Relaxed structures from a DFT study of the reaction O-H* + InCl3 → O-InCl2* + HCl (first ligand exchange) on hydroxylated rutile SnO2(110), with 4.7 terminal OH and 4.7 bridging OH per nm²

They can include metastable forms and reference structures, such as a clean host or a free molecule. Learned potentials proposed many of the starting structures, and made any amorphous part.

A slab (Cl3H24InO108Sn48), relaxed in r2SCAN+rVV10 with the first 90 atoms held:
184
Lattice="11.7086 0 0 4.0184 10.9974 0 0 0 30" pbc="T T F"
H 0.828 0.143 6.003
H 3.453 1.976 6.006
H 6.062 3.806 6
H 8.692 5.643 6.003
H 11.317 7.475 6.007
H 13.927 9.304 6.001
O 2.922 1.295 6.444
O 5.537 3.125 6.444
O 8.164 4.962 6.444
O 10.786 6.794 6.445
O 13.402 8.622 6.445
O 4.319 10.459 6.444
H 6.565 1.755 6.693
H 9.187 3.588 6.692
H 11.807 5.422 6.694
H 2.718 7.256 6.695
H 5.341 9.089 6.694
H 7.963 10.921 6.693
O 7.095 1.01 7.107
O 9.716 2.843 7.107
O 12.337 4.676 7.109
O 3.249 6.51 7.108
O 5.871 8.343 7.108
O 8.492 10.176 7.108
O 9.669 0.12 8.24
O 12.29 1.953 8.241
O 3.202 3.786 8.242
O 5.824 5.619 8.24
O 8.445 7.452 8.241
O 11.066 9.284 8.242
Sn 2.659 1.777 8.392
Sn 5.279 3.61 8.392
Sn 7.901 5.443 8.391
Sn 10.522 7.275 8.392
Sn 13.143 9.109 8.392
Sn 4.056 10.942 8.392
Sn 8.5 1.793 8.464
Sn 11.122 3.626 8.466
Sn 2.034 5.459 8.466
Sn 4.655 7.292 8.465
Sn 7.277 9.125 8.466
Sn 9.898 10.958 8.466
O 4.719 1.633 8.638
O 7.339 3.466 8.635
O 9.961 5.299 8.638
O 12.582 7.132 8.639
O 3.494 8.965 8.635
O 6.116 10.798 8.637
O 7.262 0.776 9.745
O 9.883 2.609 9.745
O 12.504 4.442 9.746
O 3.417 6.274 9.745
O 6.038 8.107 9.745
O 8.659 9.94 9.746
O 11.658 0.071 10.449
O 2.571 1.904 10.45
O 5.192 3.738 10.449
O 7.813 5.571 10.449
O 10.434 7.403 10.45
O 13.055 9.236 10.45
Sn 1.314 0.911 11.747
O 5.114 1.058 11.712
Sn 3.936 2.744 11.747
O 7.735 2.891 11.712
Sn 6.556 4.577 11.747
O 10.356 4.724 11.713
Sn 9.178 6.41 11.747
O 12.977 6.557 11.713
Sn 11.799 8.243 11.747
O 3.89 8.39 11.713
Sn 14.42 10.076 11.748
O 6.511 10.223 11.714
Sn 7.173 0.905 11.802
Sn 9.794 2.737 11.802
Sn 12.415 4.57 11.802
Sn 3.328 6.403 11.802
Sn 5.949 8.236 11.802
Sn 8.57 10.069 11.803
O 9.226 0.759 11.857
O 11.847 2.592 11.857
O 2.76 4.425 11.857
O 5.381 6.258 11.858
O 8.002 8.091 11.858
O 10.623 9.924 11.857
O 2.657 1.782 13.054
O 5.278 3.615 13.054
O 7.899 5.448 13.054
O 10.52 7.281 13.055
O 13.141 9.114 13.055
O 4.054 10.947 13.054
O 7.125 0.975 13.848
O 9.745 2.808 13.848
O 12.37 4.641 13.85
O 3.275 6.465 13.85
O 5.898 8.303 13.84
O 8.527 10.14 13.843
O 9.644 0.164 15.047
O 5.796 5.662 15.042
O 8.418 7.496 15.045
Sn 11.696 0.014 15.104
Sn 2.604 1.851 15.103
O 12.261 1.992 15.05
Sn 5.23 3.683 15.1
O 3.176 3.831 15.062
Sn 7.851 5.515 15.1
Sn 4.617 7.338 15.139
Sn 10.474 7.35 15.099
Sn 7.243 9.176 15.133
Sn 13.097 9.185 15.109
O 11.043 9.332 15.058
Sn 5.847 0.016 15.153
O 4.665 1.698 15.186
Sn 8.467 1.844 15.156
O 7.288 3.529 15.185
Sn 11.089 3.678 15.156
O 9.909 5.363 15.187
Sn 13.709 5.514 15.17
O 12.534 7.201 15.186
O 3.445 9.026 15.185
O 6.065 10.858 15.182
O 12.453 4.515 16.45
O 5.975 8.191 16.429
O 8.589 10.025 16.439
O 7.207 0.852 16.454
O 9.831 2.677 16.454
O 3.368 6.382 16.468
O 10.396 7.475 17.149
O 11.618 0.108 17.163
O 2.515 1.944 17.161
O 5.149 3.806 17.156
O 7.757 5.637 17.153
O 13.047 9.304 17.175
O 10.31 4.786 18.24
O 12.933 6.621 18.231
O 5.051 1.11 18.253
O 7.684 2.951 18.272
O 6.444 10.258 18.336
Sn 3.896 2.789 18.423
Sn 6.529 4.617 18.446
Sn 9.158 6.447 18.422
Sn 11.779 8.288 18.436
O 3.902 8.47 18.423
Sn 1.257 0.953 18.457
Sn 7.108 0.973 18.514
Sn 9.744 2.812 18.512
Sn 12.366 4.648 18.511
Sn 3.279 6.472 18.537
Sn 5.929 8.275 18.464
Sn 8.523 10.133 18.486
Sn 14.399 10.139 18.487
O 11.825 2.651 18.636
O 2.737 4.46 18.633
O 7.987 8.122 18.581
O 10.591 9.951 18.64
O 9.172 0.806 18.688
O 5.363 6.3 18.657
O 11.7 0.027 19.807
O 2.688 1.737 19.782
O 5.292 3.574 19.787
O 7.935 5.416 19.786
O 10.549 7.242 19.785
O 13.178 9.061 19.811
H 3.18 1.009 20.238
H 5.791 2.83 20.234
H 8.468 4.684 20.22
H 11.075 6.502 20.218
H 13.704 8.301 20.224
O 6.618 1.325 20.436
O 9.539 3.363 20.44
O 12.156 5.184 20.443
O 2.948 6.92 20.465
O 8.104 10.405 20.462
O 6.173 8.467 20.586
H 6.891 9.131 20.765
H 2.368 6.25 20.86
H 9.248 2.666 21.048
H 11.808 4.459 20.984
H 8.905 10.606 20.967
H 7.355 1.196 21.052
H 5.428 8.652 21.206
In 11.382 0.449 21.837
Cl 9.084 0.748 22.368
Cl 0.867 2.374 22.402
Cl 4.355 9.4 22.827

A slab (Cl3H24InO108Sn48), relaxed in r2SCAN+rVV10 with the first 90 atoms held:
184
Lattice="11.7086 0 0 4.0184 10.9974 0 0 0 30" pbc="T T F"
H 0.828 0.143 6.003
H 3.453 1.976 6.006
H 6.062 3.806 6
H 8.692 5.643 6.003
H 11.317 7.475 6.007
H 13.927 9.304 6.001
O 2.922 1.295 6.444
O 5.537 3.125 6.444
O 8.164 4.962 6.444
O 10.786 6.794 6.445
O 13.402 8.622 6.445
O 4.319 10.459 6.444
H 6.565 1.755 6.693
H 9.187 3.588 6.692
H 11.807 5.422 6.694
H 2.718 7.256 6.695
H 5.341 9.089 6.694
H 7.963 10.921 6.693
O 7.095 1.01 7.107
O 9.716 2.843 7.107
O 12.337 4.676 7.109
O 3.249 6.51 7.108
O 5.871 8.343 7.108
O 8.492 10.176 7.108
O 9.669 0.12 8.24
O 12.29 1.953 8.241
O 3.202 3.786 8.242
O 5.824 5.619 8.24
O 8.445 7.452 8.241
O 11.066 9.284 8.242
Sn 2.659 1.777 8.392
Sn 5.279 3.61 8.392
Sn 7.901 5.443 8.391
Sn 10.522 7.275 8.392
Sn 13.143 9.109 8.392
Sn 4.056 10.942 8.392
Sn 8.5 1.793 8.464
Sn 11.122 3.626 8.466
Sn 2.034 5.459 8.466
Sn 4.655 7.292 8.465
Sn 7.277 9.125 8.466
Sn 9.898 10.958 8.466
O 4.719 1.633 8.638
O 7.339 3.466 8.635
O 9.961 5.299 8.638
O 12.582 7.132 8.639
O 3.494 8.965 8.635
O 6.116 10.798 8.637
O 7.262 0.776 9.745
O 9.883 2.609 9.745
O 12.504 4.442 9.746
O 3.417 6.274 9.745
O 6.038 8.107 9.745
O 8.659 9.94 9.746
O 11.658 0.071 10.449
O 2.571 1.904 10.45
O 5.192 3.738 10.449
O 7.813 5.571 10.449
O 10.434 7.403 10.45
O 13.055 9.236 10.45
Sn 1.314 0.911 11.747
O 5.114 1.058 11.712
Sn 3.936 2.744 11.747
O 7.735 2.891 11.712
Sn 6.556 4.577 11.747
O 10.356 4.724 11.713
Sn 9.178 6.41 11.747
O 12.977 6.557 11.713
Sn 11.799 8.243 11.747
O 3.89 8.39 11.713
Sn 14.42 10.076 11.748
O 6.511 10.223 11.714
Sn 7.173 0.905 11.802
Sn 9.794 2.737 11.802
Sn 12.415 4.57 11.802
Sn 3.328 6.403 11.802
Sn 5.949 8.236 11.802
Sn 8.57 10.069 11.803
O 9.226 0.759 11.857
O 11.847 2.592 11.857
O 2.76 4.425 11.857
O 5.381 6.258 11.858
O 8.002 8.091 11.858
O 10.623 9.924 11.857
O 2.657 1.782 13.054
O 5.278 3.615 13.054
O 7.899 5.448 13.054
O 10.52 7.281 13.055
O 13.141 9.114 13.055
O 4.054 10.947 13.054
O 7.122 0.972 13.848
O 9.746 2.809 13.848
O 12.365 4.639 13.848
O 3.276 6.466 13.843
O 5.903 8.306 13.841
O 8.529 10.139 13.849
O 9.646 0.164 15.05
O 5.798 5.664 15.047
O 8.419 7.497 15.042
Sn 11.698 0.015 15.103
Sn 2.606 1.849 15.105
O 12.264 1.995 15.051
Sn 5.228 3.682 15.097
O 3.172 3.828 15.057
Sn 7.853 5.517 15.101
Sn 4.622 7.342 15.134
Sn 10.472 7.349 15.102
Sn 7.248 9.178 15.139
Sn 13.095 9.186 15.109
O 11.038 9.329 15.064
Sn 5.842 0.012 15.166
O 4.663 1.695 15.183
Sn 8.467 1.845 15.154
O 7.288 3.533 15.186
Sn 11.089 3.678 15.159
O 9.91 5.364 15.187
Sn 13.704 5.511 15.154
O 12.53 7.2 15.189
O 3.447 9.025 15.178
O 6.067 10.858 15.186
O 7.206 0.85 16.445
O 3.361 6.372 16.439
O 5.983 8.199 16.433
O 9.837 2.681 16.45
O 12.449 4.529 16.457
O 8.579 10.018 16.47
O 5.138 3.795 17.144
O 11.641 0.106 17.158
O 2.522 1.935 17.168
O 7.77 5.658 17.156
O 10.381 7.472 17.16
O 13.044 9.301 17.17
O 5.053 1.11 18.246
O 7.685 2.952 18.221
O 10.307 4.783 18.278
O 12.95 6.632 18.263
O 3.874 8.466 18.345
Sn 3.902 2.786 18.434
Sn 6.532 4.608 18.417
Sn 11.774 8.294 18.428
O 6.44 10.235 18.438
Sn 1.267 0.954 18.464
Sn 7.115 0.981 18.502
Sn 9.745 2.803 18.509
Sn 12.366 4.652 18.523
Sn 9.155 6.448 18.454
Sn 3.28 6.467 18.485
Sn 5.912 8.267 18.468
Sn 8.529 10.134 18.536
Sn 14.404 10.15 18.478
O 9.176 0.799 18.621
O 2.739 4.465 18.642
O 5.357 6.28 18.571
O 10.605 9.963 18.64
O 11.83 2.658 18.65
O 7.968 8.123 18.702
O 11.707 0.047 19.801
O 2.69 1.744 19.801
O 5.306 3.581 19.778
O 7.926 5.388 19.79
O 10.559 7.249 19.79
O 13.165 9.081 19.796
H 3.223 1.027 20.249
H 5.842 2.832 20.196
H 8.445 4.643 20.216
H 11.097 6.505 20.218
H 13.672 8.38 20.27
O 6.85 1.519 20.43
O 12.154 5.24 20.435
O 9.442 3.203 20.455
O 3.185 6.932 20.466
O 8.391 10.691 20.473
O 5.617 8.08 20.584
H 4.753 7.597 20.733
H 6.362 0.835 20.912
H 8.854 2.539 20.851
H 11.896 4.515 21.029
H 2.749 6.238 20.98
H 8.06 10.024 21.086
H 5.622 8.862 21.197
In 11.575 0.661 21.817
Cl 9.398 0.121 22.439
Cl 12.369 2.784 22.412
Cl 5.625 10.217 22.661

A slab (Cl3H24InO108Sn48), relaxed in r2SCAN+rVV10 with the first 90 atoms held:
184
Lattice="11.7086 0 0 4.0184 10.9974 0 0 0 30" pbc="T T F"
H 0.828 0.143 6.003
H 3.453 1.976 6.006
H 6.062 3.806 6
H 8.692 5.643 6.003
H 11.317 7.475 6.007
H 13.927 9.304 6.001
O 2.922 1.295 6.444
O 5.537 3.125 6.444
O 8.164 4.962 6.444
O 10.786 6.794 6.445
O 13.402 8.622 6.445
O 4.319 10.459 6.444
H 6.565 1.755 6.693
H 9.187 3.588 6.692
H 11.807 5.422 6.694
H 2.718 7.256 6.695
H 5.341 9.089 6.694
H 7.963 10.921 6.693
O 7.095 1.01 7.107
O 9.716 2.843 7.107
O 12.337 4.676 7.109
O 3.249 6.51 7.108
O 5.871 8.343 7.108
O 8.492 10.176 7.108
O 9.669 0.12 8.24
O 12.29 1.953 8.241
O 3.202 3.786 8.242
O 5.824 5.619 8.24
O 8.445 7.452 8.241
O 11.066 9.284 8.242
Sn 2.659 1.777 8.392
Sn 5.279 3.61 8.392
Sn 7.901 5.443 8.391
Sn 10.522 7.275 8.392
Sn 13.143 9.109 8.392
Sn 4.056 10.942 8.392
Sn 8.5 1.793 8.464
Sn 11.122 3.626 8.466
Sn 2.034 5.459 8.466
Sn 4.655 7.292 8.465
Sn 7.277 9.125 8.466
Sn 9.898 10.958 8.466
O 4.719 1.633 8.638
O 7.339 3.466 8.635
O 9.961 5.299 8.638
O 12.582 7.132 8.639
O 3.494 8.965 8.635
O 6.116 10.798 8.637
O 7.262 0.776 9.745
O 9.883 2.609 9.745
O 12.504 4.442 9.746
O 3.417 6.274 9.745
O 6.038 8.107 9.745
O 8.659 9.94 9.746
O 11.658 0.071 10.449
O 2.571 1.904 10.45
O 5.192 3.738 10.449
O 7.813 5.571 10.449
O 10.434 7.403 10.45
O 13.055 9.236 10.45
Sn 1.314 0.911 11.747
O 5.114 1.058 11.712
Sn 3.936 2.744 11.747
O 7.735 2.891 11.712
Sn 6.556 4.577 11.747
O 10.356 4.724 11.713
Sn 9.178 6.41 11.747
O 12.977 6.557 11.713
Sn 11.799 8.243 11.747
O 3.89 8.39 11.713
Sn 14.42 10.076 11.748
O 6.511 10.223 11.714
Sn 7.173 0.905 11.802
Sn 9.794 2.737 11.802
Sn 12.415 4.57 11.802
Sn 3.328 6.403 11.802
Sn 5.949 8.236 11.802
Sn 8.57 10.069 11.803
O 9.226 0.759 11.857
O 11.847 2.592 11.857
O 2.76 4.425 11.857
O 5.381 6.258 11.858
O 8.002 8.091 11.858
O 10.623 9.924 11.857
O 2.657 1.782 13.054
O 5.278 3.615 13.054
O 7.899 5.448 13.054
O 10.52 7.281 13.055
O 13.141 9.114 13.055
O 4.054 10.947 13.054
O 7.127 0.972 13.848
O 9.749 2.8 13.849
O 12.371 4.633 13.848
O 3.283 6.466 13.848
O 5.902 8.3 13.846
O 8.524 10.136 13.845
Sn 5.85 0.01 15.148
Sn 11.697 0.015 15.101
O 9.642 0.164 15.053
Sn 2.611 1.847 15.105
O 12.265 1.994 15.064
Sn 5.234 3.681 15.105
O 3.18 3.824 15.069
Sn 7.852 5.514 15.101
O 5.799 5.66 15.059
Sn 10.474 7.345 15.096
O 8.418 7.495 15.055
Sn 7.242 9.176 15.148
Sn 13.096 9.18 15.099
O 11.041 9.328 15.052
O 4.67 1.696 15.192
Sn 8.466 1.844 15.155
O 7.289 3.528 15.182
Sn 11.085 3.675 15.159
O 9.908 5.359 15.173
Sn 13.711 5.509 15.159
O 12.533 7.195 15.179
Sn 4.622 7.344 15.157
O 3.445 9.029 15.177
O 6.065 10.861 15.182
O 12.447 4.516 16.445
O 3.368 6.356 16.45
O 8.59 10.049 16.443
O 7.19 0.877 16.46
O 9.81 2.69 16.46
O 5.979 8.207 16.451
O 10.396 7.446 17.141
O 13.026 9.302 17.149
O 11.627 0.118 17.16
O 2.551 1.932 17.173
O 5.182 3.768 17.171
O 7.781 5.601 17.158
O 12.934 6.611 18.246
O 10.306 4.772 18.255
O 3.853 8.446 18.278
O 6.497 10.296 18.334
Sn 1.28 0.947 18.447
O 5.072 1.112 18.434
Sn 3.902 2.799 18.439
O 7.671 2.922 18.378
Sn 9.158 6.445 18.429
Sn 11.78 8.269 18.414
Sn 14.4 10.108 18.441
Sn 7.131 0.94 18.519
Sn 9.749 2.801 18.523
Sn 6.537 4.624 18.455
Sn 12.368 4.633 18.505
Sn 3.286 6.467 18.515
Sn 5.908 8.302 18.514
O 10.603 9.929 18.542
Sn 8.542 10.108 18.492
O 11.817 2.619 18.618
O 2.727 4.471 18.591
O 5.371 6.303 18.63
O 7.979 8.108 18.591
O 9.218 0.791 18.67
O 2.594 1.882 19.78
O 5.214 3.706 19.764
O 7.937 5.416 19.803
O 10.554 7.245 19.78
O 13.161 9.081 19.782
O 4.093 10.9 19.805
H 8.467 4.691 20.241
H 11.083 6.511 20.213
H 13.677 8.349 20.233
H 4.626 10.166 20.233
O 12.121 5.122 20.444
O 6.993 0.942 20.547
O 9.587 3.342 20.469
O 3.017 6.944 20.452
O 5.715 8.811 20.456
O 8.453 10.24 20.516
H 2.95 1.553 20.624
H 5.339 3.291 20.65
H 7.796 0.551 20.934
H 11.576 4.456 20.889
H 2.497 6.265 20.906
H 7.764 9.671 20.906
H 9.232 2.656 21.046
H 5.291 8.124 20.987
In 5.613 0.022 22.168
Cl 4.583 2.222 22.304
Cl 11.799 10.448 22.971
Cl 8.154 9.722 23.507

A slab (Cl3H24InO108Sn48), relaxed in r2SCAN+rVV10 with the first 90 atoms held:
184
Lattice="11.7086 0 0 4.0184 10.9974 0 0 0 30" pbc="T T F"
H 0.828 0.143 6.003
H 3.453 1.976 6.006
H 6.062 3.806 6
H 8.692 5.643 6.003
H 11.317 7.475 6.007
H 13.927 9.304 6.001
O 2.922 1.295 6.444
O 5.537 3.125 6.444
O 8.164 4.962 6.444
O 10.786 6.794 6.445
O 13.402 8.622 6.445
O 4.319 10.459 6.444
H 6.565 1.755 6.693
H 9.187 3.588 6.692
H 11.807 5.422 6.694
H 2.718 7.256 6.695
H 5.341 9.089 6.694
H 7.963 10.921 6.693
O 7.095 1.01 7.107
O 9.716 2.843 7.107
O 12.337 4.676 7.109
O 3.249 6.51 7.108
O 5.871 8.343 7.108
O 8.492 10.176 7.108
O 9.669 0.12 8.24
O 12.29 1.953 8.241
O 3.202 3.786 8.242
O 5.824 5.618 8.24
O 8.445 7.452 8.241
O 11.066 9.284 8.242
Sn 2.659 1.777 8.392
Sn 5.279 3.61 8.392
Sn 7.901 5.443 8.391
Sn 10.522 7.275 8.392
Sn 13.143 9.109 8.392
Sn 4.056 10.942 8.392
Sn 8.5 1.793 8.464
Sn 11.122 3.626 8.466
Sn 2.034 5.459 8.466
Sn 4.655 7.292 8.465
Sn 7.277 9.125 8.466
Sn 9.898 10.958 8.466
O 4.719 1.633 8.638
O 7.339 3.466 8.635
O 9.961 5.299 8.638
O 12.582 7.132 8.638
O 3.494 8.965 8.635
O 6.116 10.798 8.637
O 7.262 0.776 9.745
O 9.883 2.609 9.745
O 12.504 4.442 9.746
O 3.417 6.274 9.746
O 6.038 8.107 9.745
O 8.659 9.94 9.746
O 11.658 0.071 10.449
O 2.571 1.904 10.45
O 5.192 3.738 10.449
O 7.813 5.57 10.449
O 10.434 7.403 10.45
O 13.056 9.236 10.45
Sn 1.314 0.911 11.747
O 5.114 1.058 11.712
Sn 3.936 2.744 11.747
O 7.735 2.891 11.712
Sn 6.556 4.577 11.747
O 10.356 4.724 11.713
Sn 9.178 6.41 11.747
O 12.977 6.557 11.713
Sn 11.799 8.243 11.747
O 3.89 8.39 11.713
Sn 14.42 10.076 11.748
O 6.511 10.223 11.714
Sn 7.173 0.904 11.802
Sn 9.794 2.737 11.802
Sn 12.415 4.57 11.802
Sn 3.328 6.403 11.802
Sn 5.949 8.236 11.802
Sn 8.57 10.069 11.802
O 9.226 0.759 11.857
O 11.847 2.592 11.857
O 2.76 4.425 11.858
O 5.381 6.258 11.858
O 8.002 8.091 11.858
O 10.623 9.924 11.857
O 2.657 1.782 13.054
O 5.278 3.615 13.054
O 7.899 5.448 13.054
O 10.52 7.28 13.054
O 13.141 9.114 13.054
O 4.054 10.947 13.054
O 7.128 0.965 13.848
O 9.751 2.8 13.847
O 12.372 4.633 13.847
O 3.284 6.465 13.845
O 5.906 8.299 13.846
O 8.529 10.129 13.848
Sn 11.7 0.013 15.106
O 9.647 0.158 15.067
Sn 2.61 1.846 15.101
O 12.266 1.993 15.064
Sn 5.232 3.676 15.095
O 3.175 3.828 15.06
Sn 7.856 5.511 15.096
O 5.799 5.66 15.056
Sn 4.625 7.339 15.145
Sn 10.476 7.346 15.099
O 8.42 7.494 15.059
Sn 13.098 9.177 15.106
O 11.043 9.325 15.069
Sn 5.843 0.008 15.162
O 4.666 1.691 15.168
Sn 8.469 1.842 15.158
O 7.291 3.527 15.176
Sn 11.091 3.678 15.158
O 9.913 5.362 15.173
Sn 13.71 5.51 15.153
O 12.534 7.195 15.176
O 3.448 9.025 15.184
Sn 7.245 9.175 15.15
O 6.065 10.857 15.178
O 7.205 0.851 16.447
O 9.834 2.691 16.449
O 12.443 4.548 16.454
O 3.344 6.395 16.45
O 5.963 8.212 16.452
O 8.577 10.029 16.461
O 5.155 3.766 17.138
O 7.793 5.621 17.147
O 11.647 0.086 17.171
O 2.542 1.921 17.158
O 10.421 7.44 17.156
O 13.054 9.255 17.173
O 5.064 1.104 18.264
O 7.697 2.94 18.251
O 10.322 4.778 18.281
Sn 3.914 2.773 18.432
Sn 6.54 4.592 18.405
Sn 9.166 6.439 18.43
O 12.975 6.63 18.362
Sn 11.769 8.284 18.448
O 6.435 10.236 18.406
Sn 1.288 0.955 18.453
Sn 7.127 0.961 18.507
Sn 9.757 2.798 18.514
Sn 12.379 4.639 18.518
O 5.369 6.253 18.501
Sn 3.311 6.436 18.507
Sn 5.926 8.253 18.502
O 3.868 8.445 18.491
Sn 8.52 10.132 18.529
Sn 14.388 10.127 18.456
O 9.195 0.804 18.589
O 11.839 2.643 18.619
O 2.74 4.438 18.586
O 8.005 8.115 18.632
O 10.586 9.949 18.609
O 11.671 0.064 19.764
O 2.689 1.747 19.801
O 5.316 3.575 19.775
O 7.91 5.426 19.788
O 10.555 7.236 19.802
O 13.071 9.207 19.767
H 3.215 1.019 20.242
H 5.841 2.843 20.213
H 8.429 4.691 20.23
H 11.088 6.51 20.239
O 6.887 1.448 20.448
O 9.486 3.287 20.45
O 12.176 5.129 20.464
O 3.315 6.529 20.538
O 5.883 8.107 20.549
O 8.333 10.647 20.474
H 13.228 8.914 20.708
H 4.223 10.794 20.699
H 6.495 7.405 20.824
H 6.355 0.778 20.904
H 8.97 2.608 20.909
H 2.498 6.145 20.9
H 11.718 4.442 20.968
H 7.861 9.99 21.002
In 4.211 7.904 22.013
Cl 4.768 10.243 22.475
Cl 13.565 8.259 22.57
Cl 5.441 6.389 23.301

A slab (Cl2H23InO108Sn48), relaxed in r2SCAN+rVV10 with the first 90 atoms held:
182
Lattice="11.7086 0 0 4.0184 10.9974 0 0 0 30" pbc="T T F"
H 0.828 0.143 6.003
H 3.453 1.976 6.006
H 6.062 3.806 6
H 8.692 5.643 6.003
H 11.317 7.475 6.007
H 13.927 9.304 6.001
O 2.922 1.295 6.444
O 5.537 3.125 6.444
O 8.164 4.962 6.444
O 10.786 6.794 6.445
O 13.402 8.622 6.445
O 4.319 10.459 6.444
H 6.565 1.755 6.693
H 9.187 3.588 6.692
H 11.807 5.422 6.694
H 2.718 7.256 6.695
H 5.341 9.089 6.694
H 7.963 10.921 6.693
O 7.095 1.01 7.107
O 9.716 2.843 7.107
O 12.337 4.676 7.109
O 3.249 6.51 7.108
O 5.871 8.343 7.108
O 8.492 10.176 7.108
O 9.669 0.12 8.24
O 12.29 1.953 8.241
O 3.202 3.786 8.242
O 5.824 5.619 8.24
O 8.445 7.452 8.241
O 11.066 9.284 8.242
Sn 2.659 1.777 8.392
Sn 5.279 3.61 8.392
Sn 7.901 5.443 8.391
Sn 10.522 7.275 8.392
Sn 13.143 9.109 8.392
Sn 4.056 10.942 8.392
Sn 8.5 1.793 8.464
Sn 11.122 3.626 8.466
Sn 2.034 5.459 8.466
Sn 4.655 7.292 8.465
Sn 7.277 9.125 8.466
Sn 9.898 10.958 8.466
O 4.719 1.633 8.638
O 7.339 3.466 8.635
O 9.961 5.299 8.638
O 12.582 7.132 8.639
O 3.494 8.965 8.635
O 6.116 10.798 8.637
O 7.262 0.776 9.745
O 9.883 2.609 9.745
O 12.504 4.442 9.746
O 3.417 6.274 9.745
O 6.038 8.107 9.745
O 8.659 9.94 9.746
O 11.658 0.071 10.449
O 2.571 1.904 10.45
O 5.192 3.738 10.449
O 7.813 5.571 10.449
O 10.434 7.403 10.45
O 13.055 9.236 10.45
Sn 1.314 0.911 11.747
O 5.114 1.058 11.712
Sn 3.936 2.744 11.747
O 7.735 2.891 11.712
Sn 6.556 4.577 11.747
O 10.356 4.724 11.713
Sn 9.178 6.41 11.747
O 12.977 6.557 11.713
Sn 11.799 8.243 11.747
O 3.89 8.39 11.713
Sn 14.42 10.076 11.748
O 6.511 10.223 11.714
Sn 7.173 0.905 11.802
Sn 9.794 2.737 11.802
Sn 12.415 4.57 11.802
Sn 3.328 6.403 11.802
Sn 5.949 8.236 11.802
Sn 8.57 10.069 11.803
O 9.226 0.759 11.857
O 11.847 2.592 11.857
O 2.76 4.425 11.857
O 5.381 6.258 11.858
O 8.002 8.091 11.858
O 10.623 9.924 11.857
O 2.657 1.782 13.054
O 5.278 3.615 13.054
O 7.899 5.448 13.054
O 10.52 7.281 13.055
O 13.141 9.114 13.055
O 4.054 10.947 13.054
O 7.124 0.971 13.847
O 9.746 2.804 13.846
O 12.372 4.639 13.848
O 3.281 6.465 13.85
O 5.905 8.302 13.846
O 8.525 10.134 13.848
O 9.642 0.164 15.05
Sn 11.697 0.015 15.099
Sn 2.608 1.849 15.11
O 12.266 1.994 15.056
Sn 5.23 3.681 15.102
O 3.177 3.829 15.066
Sn 7.851 5.511 15.096
O 5.796 5.661 15.054
Sn 4.622 7.343 15.149
Sn 10.474 7.349 15.096
O 8.417 7.494 15.055
Sn 13.098 9.182 15.102
O 11.043 9.329 15.058
Sn 5.845 0.011 15.152
O 4.665 1.696 15.192
Sn 8.464 1.843 15.155
O 7.286 3.526 15.174
Sn 11.089 3.677 15.152
O 9.911 5.364 15.182
Sn 13.711 5.514 15.165
O 12.533 7.197 15.181
O 3.446 9.027 15.175
Sn 7.244 9.175 15.154
O 6.068 10.861 15.186
O 9.825 2.686 16.445
O 12.455 4.515 16.447
O 7.19 0.862 16.455
O 3.363 6.382 16.466
O 5.963 8.211 16.451
O 8.597 10.032 16.455
O 11.627 0.102 17.15
O 7.767 5.61 17.143
O 10.401 7.469 17.146
O 2.534 1.937 17.18
O 5.152 3.785 17.162
O 13.053 9.285 17.159
O 7.679 2.948 18.264
O 10.313 4.779 18.25
O 12.931 6.608 18.253
O 5.047 1.094 18.364
Sn 3.904 2.786 18.445
Sn 6.527 4.62 18.44
Sn 9.157 6.434 18.406
Sn 11.786 8.28 18.422
O 3.891 8.463 18.412
O 6.482 10.283 18.371
Sn 1.254 0.945 18.452
Sn 7.123 0.974 18.516
Sn 9.742 2.805 18.503
Sn 12.374 4.63 18.506
Sn 3.283 6.472 18.533
O 7.977 8.085 18.539
Sn 5.925 8.284 18.506
Sn 8.539 10.106 18.512
Sn 14.395 10.137 18.463
O 9.187 0.801 18.629
O 11.807 2.637 18.612
O 2.745 4.467 18.632
O 5.364 6.295 18.648
O 10.626 9.959 18.641
O 2.594 1.852 19.769
O 5.305 3.576 19.802
O 7.94 5.408 19.783
O 10.538 7.253 19.784
O 13.16 9.072 19.795
O 4.034 10.96 19.787
H 5.841 2.842 20.224
H 8.47 4.664 20.202
H 11.064 6.513 20.209
H 13.676 8.33 20.238
O 9.49 3.291 20.449
O 12.103 5.117 20.449
O 6.928 1.49 20.468
O 2.977 6.935 20.46
O 8.369 10.061 20.521
O 6.002 8.617 20.576
H 2.744 1.492 20.667
H 6.899 9.029 20.702
H 8.939 2.624 20.884
H 11.575 4.439 20.895
H 2.451 6.261 20.913
H 9.085 9.528 20.889
H 6.484 0.808 20.986
In 4.69 9.977 21.512
Cl 2.112 0.55 22.544
Cl 14.667 9.239 22.849
